Relaxed crystal structures

BaZn2Ge2O7 (Cmcm), relaxed in r2SCAN:
{"group": "Cmcm", "cell": {"a": 13.25, "b": 8.194, "c": 6.687}, "sites": [["Ba", "4c", 0, 0.7256, 0.25], ["Zn", "8e", 0.2204, 0, 0], ["Ge", "8g", 0.1225, 0.2963, 0.25], ["O", "4c", 0, 0.3937, 0.25], ["O", "8g", 0.2005, 0.4715, 0.25], ["O", "16h", 0.1318, 0.1873, 0.0296]]}

SrZn2Ge2O7 (Cmcm), relaxed in r2SCAN:
{"group": "Cmcm", "cell": {"a": 13.206, "b": 7.996, "c": 6.542}, "sites": [["Sr", "4c", 0, 0.7352, 0.25], ["Zn", "8e", 0.2128, 0, 0], ["Ge", "8g", 0.1195, 0.3071, 0.25], ["O", "4c", 0, 0.4178, 0.25], ["O", "8g", 0.2057, 0.4748, 0.25], ["O", "16h", 0.124, 0.193, 0.0252]]}

RbAlGeO4 (Pna21), relaxed in r2SCAN:
{"group": "Pna2_1", "cell": {"a": 8.953, "b": 9.327, "c": 5.428}, "sites": [["Rb", "4a", 0.5006, 0.2138, 0.75], ["Al", "4a", 0.1927, 0.0826, 0.2317], ["Ge", "4a", 0.307, 0.4166, 0.2315], ["O", "4a", -0.0001, 0.0829, 0.237], ["O", "4a", 0.2514, 0.2494, 0.1233], ["O", "4a", 0.2624, 0.0464, 0.5277], ["O", "4a", 0.2616, 0.9514, 0.0267]]}

BaMg2Ge2O7 (Cmcm), relaxed in r2SCAN:
{"group": "Cmcm", "cell": {"a": 13.3, "b": 8.12, "c": 6.753}, "sites": [["Ba", "4c", 0, 0.7319, 0.25], ["Mg", "8e", 0.2221, 0, 0], ["Ge", "8g", 0.1213, 0.2986, 0.25], ["O", "4c", 0, 0.3984, 0.25], ["O", "8g", 0.202, 0.4709, 0.25], ["O", "16h", 0.132, 0.1875, 0.0329]]}

BaCu2Ge2O7 (Pnma), relaxed in r2SCAN:
{"group": "Pnma", "cell": {"a": 7.06, "b": 13.359, "c": 7.069}, "sites": [["Ba", "4c", 0.9801, 0.25, 0.9506], ["Cu", "8d", 0.2178, 0.0047, 0.7946], ["Ge", "8d", -0.0093, 0.1301, 0.4748], ["O", "4c", 0.1022, 0.25, 0.4984], ["O", "8d", 0.8128, 0.1348, 0.6472], ["O", "8d", 0.9209, 0.1164, 0.2404], ["O", "8d", 0.1779, 0.0469, 0.533]]}

BaMn2Ge2O7 (Cmcm), relaxed in r2SCAN:
{"group": "Cmcm", "cell": {"a": 13.564, "b": 8.273, "c": 6.786}, "sites": [["Ba", "4c", 0, 0.7286, 0.25], ["Mn", "8e", 0.2196, 0, 0], ["Ge", "8g", 0.1185, 0.3009, 0.25], ["O", "4c", 0, 0.4004, 0.25], ["O", "8g", 0.1976, 0.4701, 0.25], ["O", "16h", 0.1281, 0.1914, 0.0334]]}

Na4Zr2Ge3O12 (R-3c), relaxed in r2SCAN:
{"group": "R-3c", "cell": {"a": 9.502, "c": 22.295}, "sites": [["Na", "6b", 0, 0, 0], ["Na", "18e", 0.6206, 0, 0.25], ["Zr", "12c", 0, 0, 0.1438], ["Ge", "18e", 0.2958, 0, 0.25], ["O", "36f", 0.1823, 0.9861, 0.1864], ["O", "36f", 0.1783, 0.1603, 0.0807]]}

BaCo2Ge2O7 (Cmcm), relaxed in r2SCAN:
{"group": "Cmcm", "cell": {"a": 13.249, "b": 8.165, "c": 6.725}, "sites": [["Ba", "4c", 0, 0.7279, 0.25], ["Co", "8e", 0.2215, 0, 0], ["Ge", "8g", 0.1222, 0.2972, 0.25], ["O", "4c", 0, 0.3954, 0.25], ["O", "8g", 0.2008, 0.4726, 0.25], ["O", "16h", 0.1319, 0.1878, 0.0305]]}

BaCo2Ge2O7 (C2/c), relaxed in r2SCAN:
{"group": "C2/c", "cell": {"a": 7.399, "b": 13.063, "c": 13.927, "beta": 89.67}, "sites": [["Ba", "8f", 0.8085, 0.0153, 0.3774], ["Co", "8f", 1.0318, 0.2255, 0.5104], ["Co", "4e", 0, 0.2187, 0.25], ["Co", "4e", 0, 0.7752, 0.25], ["Ge", "8f", 0.3261, 0.1065, 0.383], ["Ge", "8f", 0.296, 0.8727, 0.3662], ["O", "8f", 0.4352, 0.9843, 0.3786], ["O", "8f", 0.5106, 0.191, 0.3677], ["O", "8f", 0.4344, 0.7652, 0.383], ["O", "8f", 0.1588, 0.1057, 0.2968], ["O", "8f", 0.2538, 0.1402, 0.4982], ["O", "8f", 0.2198, 0.8582, 0.2483], ["O", "8f", 0.1209, 0.8931, 0.4487]]}

BaCo2Ge2O7 (Pnma), relaxed in r2SCAN:
{"group": "Pnma", "cell": {"a": 7.09, "b": 13.599, "c": 7.07}, "sites": [["Ba", "4c", 0.975, 0.25, 0.9442], ["Co", "8d", 0.2097, 0.003, 0.8034], ["Ge", "8d", 0.9881, 0.1322, 0.4727], ["O", "4c", 0.0974, 0.25, 0.5055], ["O", "8d", 0.8003, 0.1346, 0.6337], ["O", "8d", 0.9306, 0.1177, 0.235], ["O", "8d", 0.1703, 0.05, 0.5374]]}

BaMg2Ge2O7 (C2/c), no spin, relaxed in r2SCAN:
{"group": "C2/c", "cell": {"a": 7.41, "b": 13.007, "c": 13.985, "beta": 89.8}, "sites": [["Ba", "8f", 0.8057, 0.0141, 0.3795], ["Mg", "8f", 1.0408, 0.2322, 0.5088], ["Mg", "4e", 0, 0.2197, 0.25], ["Mg", "4e", 0, 0.7702, 0.25], ["Ge", "8f", 0.3271, 0.103, 0.3803], ["Ge", "8f", 0.2889, 0.8688, 0.3667], ["O", "8f", 0.4311, 0.9795, 0.3809], ["O", "8f", 0.5119, 0.187, 0.3663], ["O", "8f", 0.4287, 0.762, 0.3845], ["O", "8f", 0.1624, 0.1058, 0.2937], ["O", "8f", 0.2566, 0.1426, 0.4937], ["O", "8f", 0.221, 0.8533, 0.2479], ["O", "8f", 0.1103, 0.8885, 0.446]]}

SrCo2Ge2O7 (Cmcm), relaxed in r2SCAN:
{"group": "Cmcm", "cell": {"a": 13.221, "b": 8.013, "c": 6.539}, "sites": [["Sr", "4c", 0, 0.7345, 0.25], ["Co", "8e", 0.2132, 0, 0], ["Ge", "8g", 0.1193, 0.3074, 0.25], ["O", "4c", 0, 0.418, 0.25], ["O", "8g", 0.2055, 0.4752, 0.25], ["O", "16h", 0.1242, 0.1936, 0.0248]]}

SrMg2Ge2O7 (C2/c), no spin, relaxed in r2SCAN:
{"group": "C2/c", "cell": {"a": 7.296, "b": 13.038, "c": 13.535, "beta": 89.64}, "sites": [["Sr", "8f", 0.8089, 0.006, 0.3794], ["Mg", "8f", 1.0355, 0.2268, 0.508], ["Mg", "4e", 0, 0.2123, 0.25], ["Mg", "4e", 0, 0.7759, 0.25], ["Ge", "8f", 0.3348, 0.1033, 0.3807], ["Ge", "8f", 0.2969, 0.8749, 0.3659], ["O", "8f", 0.4488, 0.9824, 0.3796], ["O", "8f", 0.5152, 0.1917, 0.3677], ["O", "8f", 0.4287, 0.7645, 0.3821], ["O", "8f", 0.1694, 0.1015, 0.2899], ["O", "8f", 0.2553, 0.1394, 0.4974], ["O", "8f", 0.2171, 0.8629, 0.245], ["O", "8f", 0.1192, 0.8965, 0.4508]]}

SrMg2Ge2O7 (Cmcm), relaxed in r2SCAN:
{"group": "Cmcm", "cell": {"a": 13.209, "b": 7.987, "c": 6.584}, "sites": [["Sr", "4c", 0, 0.7368, 0.25], ["Mg", "8e", 0.2143, 0, 0], ["Ge", "8g", 0.1188, 0.3081, 0.25], ["O", "4c", 0, 0.4204, 0.25], ["O", "8g", 0.207, 0.4724, 0.25], ["O", "16h", 0.1247, 0.1929, 0.0275]]}

SrZn2Ge2O7 (C2/c), relaxed in r2SCAN:
{"group": "C2/c", "cell": {"a": 7.273, "b": 13.232, "c": 13.427, "beta": 89.67}, "sites": [["Sr", "8f", 0.8176, 0.0066, 0.3769], ["Zn", "8f", 0.0242, 0.2184, 0.5072], ["Zn", "4e", 0, 0.2113, 0.25], ["Zn", "4e", 0, 0.7799, 0.25], ["Ge", "8f", 0.3336, 0.1062, 0.3826], ["Ge", "8f", 0.3069, 0.8799, 0.3664], ["O", "8f", 0.4549, 0.9883, 0.3769], ["O", "8f", 0.51, 0.1969, 0.3706], ["O", "8f", 0.4373, 0.7693, 0.38], ["O", "8f", 0.1697, 0.1014, 0.2898], ["O", "8f", 0.2424, 0.1325, 0.4997], ["O", "8f", 0.2134, 0.8694, 0.2476], ["O", "8f", 0.1369, 0.8999, 0.4567]]}

SrZn2Ge2O7 (Pmn21), relaxed in r2SCAN:
{"group": "Pmn2_1", "cell": {"a": 12.68, "b": 5.246, "c": 5.094}, "sites": [["Sr", "2a", 0, 0.3052, 0.45], ["Zn", "4b", 0.2509, 0.197, -0.0181], ["Ge", "4b", 0.1192, 0.6819, -0.03], ["O", "2a", 0, 0.8187, 0.0966], ["O", "4b", 0.1172, 0.6885, 0.6285], ["O", "4b", 0.1208, 0.3656, 0.0767], ["O", "4b", 0.2281, 0.8437, 0.101]]}
